Relaxed surfaces of Zr4CN3 (P-3m1)

Miller indices refer to the conventional cell with roughly a = 3.2 Å, c = 11.1 Å. A slab's termination, or an adsorbate's site, needn't be the most stable one. Unless it was free, the lattice is the bulk crystal's, which may come from another functional.

A (10-10) slab (4 C, 12 N and 16 Zr atoms), relaxed in r2SCAN:
32
Lattice="3.2359 0 0 0 11.0819 0 0 0 27.1436" pbc="T T F"
N 1.618 8.212 7.871
Zr 0 9.667 8.508
Zr 0 6.874 8.554
N 1.618 5.487 9.333
C 1.618 11.039 9.346
Zr 0 1.225 10.322
Zr 0 4.335 10.349
N 0 8.269 10.302
N 1.618 2.826 11.189
Zr 1.618 6.822 11.278
Zr 1.618 9.735 11.31
C 0 0.005 12.138
N 0 5.521 12.19
Zr 1.618 1.321 13.086
Zr 1.618 4.239 13.089
N 1.618 8.263 13.103
N 0 2.819 14.041
Zr 0 6.843 14.055
Zr 0 9.761 14.058
N 1.618 5.561 14.954
C 1.618 11.077 15.005
Zr 0 1.347 15.833
Zr 0 4.259 15.866
N 0 8.256 15.955
N 1.618 2.813 16.841
Zr 1.618 6.747 16.795
Zr 1.618 9.857 16.822
C 0 0.043 17.798
N 0 5.595 17.811
Zr 1.618 1.415 18.636
Zr 1.618 4.208 18.59
N 0 2.87 19.273

A (10-12) slab (5 C, 15 N and 20 Zr atoms), relaxed in r2SCAN:
40
Lattice="3.2359 0 0 0 12.4186 0 0 0 27.8588" pbc="T T F"
Zr 0 7.308 7.567
N 0 5.529 8.598
C 1.618 8.345 8.697
Zr 1.618 3.868 8.808
N 0 2.322 8.898
Zr 1.618 0.652 9.297
N 0 11.654 9.522
Zr 0 9.374 10.018
Zr 1.618 6.474 10.113
N 1.618 4.32 10.936
Zr 0 2.663 11.211
N 1.618 1.045 11.398
C 0 7.406 11.372
Zr 0 11.866 11.708
N 1.618 10.283 11.846
Zr 0 5.3 12.568
Zr 1.618 8.162 12.762
N 0 3.141 13.502
Zr 1.618 1.479 13.626
C 1.618 6.095 13.929
N 0 12.304 13.929
Zr 1.618 10.711 14.233
N 0 9.049 14.356
Zr 1.618 4.028 15.097
Zr 0 6.889 15.291
N 1.618 1.907 16.013
Zr 0 0.324 16.15
C 0 4.784 16.486
N 1.618 11.145 16.461
Zr 0 9.527 16.648
N 1.618 7.869 16.923
Zr 1.618 5.716 17.746
Zr 0 2.816 17.841
N 0 0.536 18.337
Zr 1.618 11.538 18.562
N 0 9.868 18.96
Zr 1.618 8.321 19.051
C 1.618 3.845 19.162
N 0 6.661 19.26
Zr 0 4.882 20.292

A (10-11) slab (4 C, 12 N and 16 Zr atoms), relaxed in r2SCAN with the first 15 atoms held:
32
Lattice="3.2359 0 0 1.6179 11.4308 0 0 0 26.8862" pbc="T T F"
N 3.236 0.92 11.236
C 3.236 9.37 11.445
N 1.618 6.389 11.655
Zr 3.236 4.797 12.216
Zr 1.618 10.417 12.674
N 1.618 3.311 12.804
Zr 3.236 7.635 12.934
Zr 3.236 1.825 13.392
N 1.618 0.233 13.952
C 1.618 8.683 14.162
N 3.236 5.702 14.372
Zr 1.618 4.11 14.933
Zr 3.236 9.73 15.391
N 3.236 2.624 15.521
Zr 1.618 6.948 15.651
Zr 3.236 8.677 7.731
C 1.618 9.878 8.668
N 3.236 7.082 9.051
Zr 1.618 5.472 9.621
N 3.236 3.99 10.02
Zr 3.236 10.981 9.958
Zr 1.618 8.253 10.344
Zr 1.618 2.581 10.739
Zr 1.618 1.136 16.057
N 1.618 10.953 16.681
C 3.236 8.036 16.917
N 1.618 4.773 16.96
Zr 3.236 3.498 17.512
Zr 1.618 9.134 18.067
N 1.618 1.976 18.245
Zr 3.236 0.448 18.707
N 3.236 10.429 19.053

A (01-12) slab (5 C, 15 N and 20 Zr atoms), relaxed in r2SCAN:
40
Lattice="3.2359 0 0 0 12.4186 0 0 0 27.8403" pbc="T T F"
Zr 0 7.349 7.699
N 0 9.121 8.647
N 1.618 6.316 8.821
Zr 1.618 10.901 8.775
C 0 12.407 8.896
Zr 1.618 1.779 9.24
N 0 3.217 9.474
Zr 0 5.364 10.088
Zr 1.618 8.284 10.135
N 1.618 10.416 10.968
Zr 0 12.136 11.22
C 1.618 1.317 11.388
N 0 7.388 11.418
Zr 0 2.919 11.697
N 1.618 4.646 11.761
Zr 0 9.48 12.506
Zr 1.618 6.687 12.775
N 0 11.593 13.53
Zr 1.618 0.938 13.672
C 0 2.53 13.92
N 1.618 8.739 13.92
Zr 1.618 4.121 14.168
N 0 5.885 14.31
Zr 1.618 10.791 15.066
Zr 0 7.997 15.334
N 1.618 0.413 16.079
Zr 0 2.14 16.144
N 0 10.09 16.422
C 1.618 3.742 16.452
Zr 0 5.342 16.621
N 1.618 7.062 16.872
Zr 1.618 9.194 17.705
Zr 0 12.113 17.752
N 0 1.842 18.366
Zr 1.618 3.28 18.6
C 0 5.07 18.945
N 1.618 11.162 19.019
Zr 1.618 6.577 19.065
N 0 8.357 19.194
Zr 0 10.129 20.141

A (01-11) slab (4 C, 12 N and 16 Zr atoms), relaxed in r2SCAN with the first 13 atoms held:
32
Lattice="3.2359 0 0 -1.6179 11.4308 0 0 0 26.8477" pbc="T T F"
N 0 6.746 11.44
N 1.618 9.595 11.683
Zr 0 11.299 12.216
Zr 1.618 5.718 12.664
C 0 1.374 12.799
Zr 0 8.461 12.934
Zr 1.618 2.88 13.381
N 0 4.584 13.914
N 1.618 7.433 14.157
N 0 10.282 14.4
Zr 0 0.555 14.933
Zr 0 6.405 15.381
C 1.618 2.061 15.516
Zr 0 7.366 7.78
N 1.618 6.1 8.671
N 0 8.955 9.044
Zr 1.618 10.592 9.585
Zr 0 5.171 9.929
C 1.618 0.643 10.029
Zr 1.618 7.797 10.292
Zr 0 2.142 10.716
N 1.618 3.87 11.062
Zr 1.618 9.257 15.899
Zr 0 3.552 16.042
N 1.618 5.232 16.663
N 0 8.104 16.934
N 1.618 11.163 16.972
Zr 1.618 1.145 17.54
Zr 1.618 6.952 18.053
C 0 2.73 18.234
Zr 1.618 4.234 18.739
N 0 5.814 19.039
